Relaxed structures from a DFT study of an interstitial N2 molecule in amorphous Ga-Zn oxide (Ga:Zn = 1:5)

They can include metastable forms and reference structures, such as a clean host or a free molecule. Learned potentials proposed many of the starting structures, and made any amorphous part.

A periodic cell (Ga12N2O78Zn60), relaxed in r2SCAN:
152
Lattice="12.428 0 0 0 12.428 0 0 0 12.428" pbc="T T T"
Zn 2.88 1.593 0.07
O 5.794 7.661 0.201
Zn 4.745 9.34 0.159
O 3.169 3.53 0.379
O 0.133 8.09 0.412
O 9.747 3.461 0.608
Zn 5.838 5.637 0.589
O 0.567 11.554 0.574
O 6.199 3.59 0.697
Zn 2.616 11.418 0.683
Zn 6.51 12.169 0.743
Zn 7.52 7.813 1.042
O 8.644 11.738 1.073
Zn 7.991 2.756 1.18
Zn 1.853 4.642 1.318
Zn 9.421 5.375 1.262
Zn 0.169 9.807 1.33
O 12.38 4.896 1.355
Ga 9.2 10.05 1.382
O 7.672 5.968 1.632
O 2.255 6.897 1.678
O 3.773 10.094 1.667
O 2.48 0.703 1.761
Zn 4.614 3.527 1.943
Zn 0.25 6.807 1.933
Zn 0.568 0.481 2.038
Zn 11.141 3.529 1.994
O 10.834 10.023 2.147
O 8.018 9.14 2.442
O 5.09 5.364 2.48
Zn 2.719 8.685 2.51
O 6.268 12.299 2.647
O 12.149 2.126 2.759
Zn 8.279 0.122 2.873
O 8.052 2.1 2.981
Zn 3.413 6.059 3.091
O 1.061 9.502 3.12
Zn 4.869 10.987 3.075
O 2.392 4.365 3.205
O 9.975 4.629 3.21
Zn 6.829 5.516 3.425
Zn 3.252 1.031 3.531
O 11.695 7.042 3.488
O 4.637 2.494 3.607
Ga 11.081 10.858 3.748
O 0.072 12.068 3.793
Zn 6.308 1.579 3.874
Zn 0.881 3.284 3.911
O 3.516 7.734 4.016
Zn 11.167 1.125 4.128
O 9.691 12.048 4.095
Ga 7.613 8.993 4.168
Zn 8.858 3.318 4.333
Zn 1.772 11.009 4.276
O 3.555 11.738 4.282
Ga 10.97 5.663 4.417
O 6.931 7.254 4.403
O 5.97 9.876 4.38
Zn 0.085 8.414 4.568
O 2.082 2.017 4.823
Zn 3.435 3.566 4.766
Zn 5.213 8.06 4.825
O 7.396 4.412 4.942
O 12.219 4.4 5.126
O 11.259 9.799 5.2
O 7.083 0.599 5.368
O 10.081 2.067 5.364
Zn 6.286 11.363 5.549
Zn 2.648 8.132 5.744
O 10.143 6.47 5.832
Zn 8.293 6.874 5.841
O 8.512 8.995 5.756
Zn 8.933 0.513 5.946
O 1.841 9.885 5.863
O 0.943 7.283 5.982
O 2.872 4.516 6.315
Zn 1.113 5.328 6.34
Zn 11.347 3.145 6.469
Ga 9.95 9.869 6.477
Zn 1.927 1.516 6.629
O 4.38 7.912 6.583
Zn 7.003 4.307 6.823
O 7.18 6.366 7.313
O 5.949 10.813 7.327
O 9.204 11.406 7.251
O 9.967 4.084 7.406
O 1.117 12.335 7.378
Zn 5.127 6.408 7.472
Ga 1.859 10.685 7.458
O 0.465 2.631 7.633
Zn 0.092 7.766 7.64
Zn 10.484 5.874 7.678
O 7.544 2.654 7.769
O 3.53 1.524 7.938
Zn 3.622 3.67 7.89
O 11.017 9.134 7.883
Zn 4.948 9.254 7.891
O 5.318 4.572 7.963
O 0.03 5.773 8.045
Zn 4.543 12.204 8.027
Zn 12.172 0.928 8.323
O 10.275 1.421 8.398
O 3.487 10.577 8.375
Ga 9.206 2.907 8.523
Zn 7.388 11.023 8.618
N 2.933 6.466 8.705
O 1.159 9.452 8.773
Zn 6.359 1.791 8.895
Ga 7.394 7.208 8.981
O 5.49 7.75 9.044
Zn 0.479 4.075 9.059
O 9.402 6.71 9.055
Zn 9.862 12.128 9.058
N 2.123 6.963 9.25
O 7.869 9.045 9.309
O 5.924 0.024 9.39
Zn 9.744 8.556 9.382
Ga 11.97 10.064 9.351
Zn 2.51 1.682 9.554
O 2.49 3.744 9.557
O 11.804 11.845 9.62
Zn 5.915 4.688 9.883
Zn 2.742 9.825 10.111
O 5.484 2.856 10.215
O 8.538 11.506 10.248
O 9.025 3.493 10.275
O 7.206 5.996 10.403
O 11.835 3.788 10.645
Zn 9.085 5.465 10.585
O 11.053 9.192 10.609
Zn 4.969 7.323 10.842
Zn 4.922 11.92 10.951
O 1.581 1.312 11.084
Zn 7.741 9.888 11.133
Ga 3.014 4.52 11.174
O 4.593 5.441 11.234
Ga 10.413 2.866 11.345
O 3.357 8.432 11.313
O 3.183 11.234 11.291
Zn 0.017 0.204 11.415
O 10.712 1.099 11.648
O 1.601 5.624 11.627
Zn 9.007 0.23 11.782
Zn 12.111 5.247 11.846
Ga 5.913 2.272 11.86
O 10.289 6.106 12.048
O 6.133 10.627 11.967
Zn 10.759 7.994 12.056
Zn 1.978 7.452 12.203
O 4.76 0.929 12.34
O 7.477 1.35 12.267
O 8.917 8.862 12.399

A periodic cell (Ga12N2O78Zn60), relaxed in HSE06:
152
Lattice="12.428 0 0 0 12.428 0 0 0 12.428" pbc="T T T"
Zn 2.879 1.601 0.07
O 5.798 7.67 0.198
Zn 4.743 9.349 0.156
O 3.168 3.536 0.375
O 0.128 8.096 0.418
O 9.75 3.461 0.604
Zn 5.846 5.645 0.595
O 0.568 11.549 0.574
O 6.203 3.59 0.706
Zn 2.619 11.417 0.687
Zn 6.516 12.174 0.746
Zn 7.521 7.818 1.042
O 8.652 11.737 1.077
Zn 7.995 2.753 1.179
Zn 1.859 4.658 1.315
Zn 9.425 5.376 1.261
Zn 0.158 9.811 1.341
O 12.382 4.895 1.356
Ga 9.198 10.051 1.391
O 7.679 5.976 1.632
O 2.249 6.897 1.682
O 3.772 10.086 1.67
O 2.478 0.705 1.755
Zn 0.244 6.806 1.93
Zn 0.573 0.478 2.038
Zn 4.617 3.532 1.95
Zn 11.143 3.528 1.989
O 10.826 10.027 2.156
O 8.021 9.141 2.445
O 5.092 5.367 2.478
Zn 2.718 8.682 2.52
O 6.27 12.291 2.647
O 12.147 2.127 2.755
Zn 8.279 0.122 2.873
O 8.052 2.096 2.978
Zn 3.417 6.064 3.083
O 1.06 9.496 3.124
Zn 4.867 10.984 3.079
O 2.398 4.368 3.203
O 9.978 4.624 3.207
Zn 6.83 5.524 3.427
Zn 3.248 1.032 3.528
O 11.684 7.033 3.484
O 4.639 2.487 3.606
Ga 11.085 10.861 3.751
O 0.071 12.064 3.787
Zn 6.308 1.568 3.871
Zn 0.886 3.284 3.905
O 3.524 7.733 4.016
Zn 11.16 1.122 4.109
O 9.699 12.048 4.09
Ga 7.612 8.986 4.164
Zn 8.854 3.316 4.328
Zn 1.766 11.002 4.289
O 3.547 11.738 4.272
Ga 10.966 5.657 4.413
O 6.929 7.258 4.408
O 5.983 9.879 4.383
Zn 0.071 8.405 4.558
O 2.076 2.014 4.823
Zn 3.425 3.555 4.761
Zn 5.213 8.076 4.829
O 7.387 4.404 4.939
O 12.218 4.4 5.117
O 11.261 9.803 5.199
O 7.091 0.589 5.363
O 10.089 2.066 5.356
Zn 6.298 11.354 5.566
Zn 2.652 8.136 5.737
O 8.526 8.997 5.738
O 10.132 6.45 5.825
Zn 8.29 6.889 5.849
Zn 8.94 0.514 5.94
O 1.854 9.887 5.877
O 0.946 7.289 5.971
O 2.865 4.508 6.31
Zn 1.109 5.334 6.329
Zn 11.35 3.145 6.462
Ga 9.954 9.871 6.47
Zn 1.923 1.518 6.634
O 4.383 7.911 6.582
Zn 7.001 4.304 6.823
O 9.206 11.397 7.243
O 7.184 6.371 7.322
O 5.943 10.81 7.336
O 9.983 4.069 7.42
O 1.114 12.328 7.372
Zn 5.144 6.42 7.482
Ga 1.855 10.685 7.467
O 0.461 2.622 7.641
Zn 0.097 7.768 7.628
Zn 10.478 5.862 7.671
O 7.544 2.66 7.782
O 3.528 1.528 7.934
Zn 3.618 3.684 7.887
O 11.017 9.134 7.874
Zn 4.938 9.251 7.891
O 5.316 4.578 7.962
O 0.027 5.78 8.037
Zn 4.533 12.2 8.036
Zn 12.158 0.912 8.306
O 10.264 1.405 8.382
O 3.48 10.576 8.381
Ga 9.209 2.895 8.522
Zn 7.381 11.019 8.625
N 2.912 6.489 8.709
O 1.155 9.456 8.778
Zn 6.353 1.802 8.908
O 9.398 6.704 9.048
Ga 7.394 7.207 8.992
Zn 0.468 4.078 9.055
O 5.493 7.752 9.051
Zn 9.864 12.114 9.051
N 2.112 6.969 9.27
O 7.868 9.04 9.317
Ga 11.965 10.052 9.348
O 5.915 0.031 9.384
Zn 9.742 8.546 9.358
Zn 2.504 1.713 9.55
O 2.492 3.758 9.561
O 11.799 11.828 9.614
Zn 5.906 4.695 9.883
Zn 2.744 9.835 10.121
O 5.497 2.863 10.231
O 8.536 11.512 10.246
O 9.043 3.488 10.268
O 7.21 5.992 10.402
O 11.838 3.786 10.65
Zn 9.088 5.461 10.577
O 11.05 9.168 10.589
Zn 4.958 7.323 10.849
Zn 4.936 11.927 10.964
O 1.591 1.298 11.078
Zn 7.753 9.893 11.138
Ga 3.013 4.526 11.178
O 4.59 5.443 11.234
Ga 10.418 2.865 11.344
O 3.35 8.434 11.318
O 3.201 11.23 11.303
Zn 0.02 0.202 11.411
O 10.711 1.101 11.636
O 1.603 5.624 11.635
Zn 9.008 0.23 11.786
Ga 5.916 2.278 11.873
Zn 12.11 5.241 11.852
O 10.289 6.107 12.046
O 6.141 10.631 11.973
Zn 10.758 7.995 12.053
Zn 1.97 7.451 12.208
O 4.763 0.939 12.341
O 7.477 1.35 12.27
O 8.924 8.872 12.408
